Relaxed crystal structures

Ir2AlGe2 (P-3m1), relaxed in r2SCAN:
{"group": "P-3m1", "cell": {"a": 4.257, "c": 5.045}, "sites": [["Ir", "2d", "1/3", "2/3", 0.1646], ["Al", "1a", 0, 0, 0], ["Ge", "2d", "1/3", "2/3", 0.6547]]}

Rh2GaGe2 (P-3m1), relaxed in r2SCAN:
{"group": "P-3m1", "cell": {"a": 4.247, "c": 5.04}, "sites": [["Rh", "2d", "1/3", "2/3", 0.1596], ["Ga", "1a", 0, 0, 0], ["Ge", "2d", "1/3", "2/3", 0.6528]]}

Ir2GaGe2 (P-3m1), relaxed in r2SCAN:
{"group": "P-3m1", "cell": {"a": 4.257, "c": 5.099}, "sites": [["Ir", "2d", "1/3", "2/3", 0.1674], ["Ga", "1a", 0, 0, 0], ["Ge", "2d", "1/3", "2/3", 0.6539]]}
